Relaxed crystal structures

BaSrF4 (P4/mmm), relaxed in r2SCAN:
{"group": "P4/mmm", "cell": {"a": 4.223, "c": 6.039}, "sites": [["Sr", "1a", 0, 0, 0], ["Ba", "1d", 0.5, 0.5, 0.5], ["F", "4i", 0, 0.5, 0.2351]]}

SrCaF4 (P4/mmm), relaxed in r2SCAN:
{"group": "P4/mmm", "cell": {"a": 3.964, "c": 5.645}, "sites": [["Sr", "1a", 0, 0, 0], ["Ca", "1d", 0.5, 0.5, 0.5], ["F", "4i", 0, 0.5, 0.2625]]}

LiSrAlF6 (P-31c), relaxed in r2SCAN:
{"group": "P-31c", "cell": {"a": 5.06, "c": 10.295}, "sites": [["Sr", "2b", 0, 0, 0], ["Li", "2c", "1/3", "2/3", 0.25], ["Al", "2d", "2/3", "1/3", 0.25], ["F", "12i", 0.3861, 0.0291, 0.1491]]}

SrHfF6 (Fm-3m), relaxed in r2SCAN:
{"group": "Fm-3m", "cell": {"a": 8.836}, "sites": [["Hf", "4a", 0, 0, 0], ["Sr", "4b", 0.5, 0.5, 0.5], ["F", "24e", 0.2266, 0, 0]]}

SrHfF6 (Fm-3m), relaxed in HSEsol:
{"group": "Fm-3m", "cell": {"a": 8.779}, "sites": [["Hf", "4a", 0, 0, 0], ["Sr", "4b", 0.5, 0.5, 0.5], ["F", "24e", 0.227, 0, 0]]}

SrBeF4 (I41/a), relaxed in r2SCAN:
{"group": "I4_1/a", "origin": 2, "cell": {"a": 4.979, "c": 11.857}, "sites": [["Be", "4a", 0, 0.25, 0.125], ["Sr", "4b", 0, 0.25, 0.625], ["F", "16f", 0.1041, 0.0092, 0.1967]]}

Sr(HF2)2 (Fddd), relaxed in r2SCAN:
{"group": "Fddd", "origin": 1, "cell": {"a": 11.28, "b": 10.715, "c": 5.703}, "sites": [["Sr", "8a", 0, 0, 0], ["H", "16e", 0.3774, 0, 0], ["F", "32h", 0.3787, 0.0667, 0.1548]]}

SrZnF4 (I41/a), relaxed in r2SCAN:
{"group": "I4_1/a", "origin": 2, "cell": {"a": 5.444, "c": 11.637}, "sites": [["Zn", "4a", 0, 0.25, 0.125], ["Sr", "4b", 0, 0.25, 0.625], ["F", "16f", 0.1643, -0.0033, 0.2104]]}

Sr3Al2F12 (Ia-3d), relaxed in r2SCAN:
{"group": "Ia-3d", "cell": {"a": 12.541}, "sites": [["Al", "16a", 0, 0, 0], ["Sr", "24c", 0.125, 0, 0.25], ["F", "96h", -0.0278, 0.0502, 0.1332]]}

BaSr3Be4F16 (P-4), relaxed in r2SCAN:
{"group": "P-4", "cell": {"a": 5.015, "c": 12.108}, "sites": [["Ba", "1c", 0.5, 0.5, 0], ["Sr", "1b", 0, 0, 0.5], ["Sr", "2g", 0, 0.5, 0.2548], ["Be", "1a", 0, 0, 0], ["Be", "1d", 0.5, 0.5, 0.5], ["Be", "2g", 0, 0.5, 0.7403], ["F", "4h", 0.0743, 0.7578, 0.0738], ["F", "4h", 0.6042, 0.26, 0.5703], ["F", "4h", 0.8948, 0.7425, 0.6723], ["F", "4h", 0.2392, 0.5999, 0.8106]]}

BaSr3Be4F16 (P1), relaxed in r2SCAN:
{"group": "P1", "cell": {"a": 6.584, "b": 7.158, "c": 8.386, "alpha": 90.32, "beta": 126.91, "gamma": 89.65}, "sites": [["Ba", "1a", 0.1703, 0.1668, 0.2708], ["Sr", "1a", 0.8184, 0.6597, 0.2214], ["Sr", "1a", 0.812, 0.8433, 0.7123], ["Sr", "1a", 0.1783, 0.3397, 0.7775], ["Be", "1a", 0.3072, 0.6716, 0.1892], ["Be", "1a", 0.6944, 0.1646, 0.3057], ["Be", "1a", 0.6987, 0.3431, 0.8045], ["Be", "1a", 0.3053, 0.8318, 0.6956], ["F", "1a", 0.1115, 0.666, 0.6195], ["F", "1a", 0.8827, 0.1723, 0.8639], ["F", "1a", 0.8846, 0.3334, 0.3843], ["F", "1a", 0.108, 0.8335, 0.0945], ["F", "1a", 0.1999, 0.5293, 0.2578], ["F", "1a", 0.8027, 0.0015, 0.2564], ["F", "1a", 0.8085, 0.4986, 0.7492], ["F", "1a", 0.1896, 0.9914, 0.7439], ["F", "1a", 0.336, 0.5982, 0.0288], ["F", "1a", 0.6768, 0.1153, 0.4763], ["F", "1a", 0.7021, 0.3899, 0.9873], ["F", "1a", 0.3254, 0.881, 0.525], ["F", "1a", 0.4275, 0.2185, 0.1225], ["F", "1a", 0.5784, 0.7317, 0.3635], ["F", "1a", 0.5799, 0.7819, 0.8728], ["F", "1a", 0.4209, 0.2954, 0.6384]]}

BaSr3Be4F16 (Pm), relaxed in r2SCAN:
{"group": "Pm", "cell": {"a": 8.457, "b": 5.226, "c": 6.784, "beta": 90.19}, "sites": [["Ba", "1a", 0.1805, 0, 0.1612], ["Sr", "1a", 0.684, 0, 0.342], ["Sr", "1b", 0.813, 0.5, 0.8453], ["Sr", "1b", 0.3173, 0.5, 0.6561], ["Be", "1a", 0.0585, 0, 0.6836], ["Be", "1a", 0.56, 0, 0.8113], ["Be", "1b", 0.9369, 0.5, 0.3184], ["Be", "1b", 0.4483, 0.5, 0.1852], ["F", "1a", 0.8987, 0, 0.5798], ["F", "1a", 0.3924, 0, 0.8913], ["F", "1b", 0.1103, 0.5, 0.3914], ["F", "1b", 0.6143, 0.5, 0.1009], ["F", "1a", 0.2047, 0, 0.5496], ["F", "1a", 0.6924, 0, 0.9661], ["F", "1b", 0.8113, 0.5, 0.4784], ["F", "1b", 0.3163, 0.5, 0.0286], ["F", "2c", 0.0706, 0.2433, 0.8146], ["F", "2c", 0.5808, 0.2408, 0.6799], ["F", "2c", 0.9096, 0.2641, 0.1835], ["F", "2c", 0.4294, 0.2635, 0.3217]]}

SrBeF4 (P21/c), relaxed in r2SCAN:
{"group": "P2_1/c", "cell": {"a": 6.493, "b": 7.066, "c": 8.267, "beta": 126.77}, "sites": [["Sr", "4e", 0.1783, 0.1602, 0.2786], ["Be", "4e", 0.3072, 0.6656, 0.1944], ["F", "4e", 0.1128, 0.6658, 0.6165], ["F", "4e", 0.1939, 0.5081, 0.2496], ["F", "4e", 0.3243, 0.6113, 0.021], ["F", "4e", 0.4163, 0.2183, 0.1288]]}

SrBeF4 (P21/c), relaxed in r2SCAN:
{"group": "P2_1/n", "cell": {"a": 5.314, "b": 8.21, "c": 6.777, "beta": 90.53}, "sites": [["Sr", "4e", 0.2025, 0.1906, 0.1666], ["Be", "4e", 0.2483, 0.5476, 0.8164], ["F", "4e", 0.9991, 0.5465, 0.6951], ["F", "4e", 0.2116, 0.6812, 0.972], ["F", "4e", 0.3095, 0.3779, 0.899], ["F", "4e", 0.4732, 0.5889, 0.6794]]}

SrBeF4 (I41/amd), relaxed in r2SCAN:
{"group": "I4_1/amd", "origin": 2, "cell": {"a": 7.236, "c": 6.292}, "sites": [["Sr", "4a", 0, 0.75, 0.125], ["Be", "4b", 0, 0.25, 0.375], ["F", "16h", 0, 0.0798, 0.2229]]}
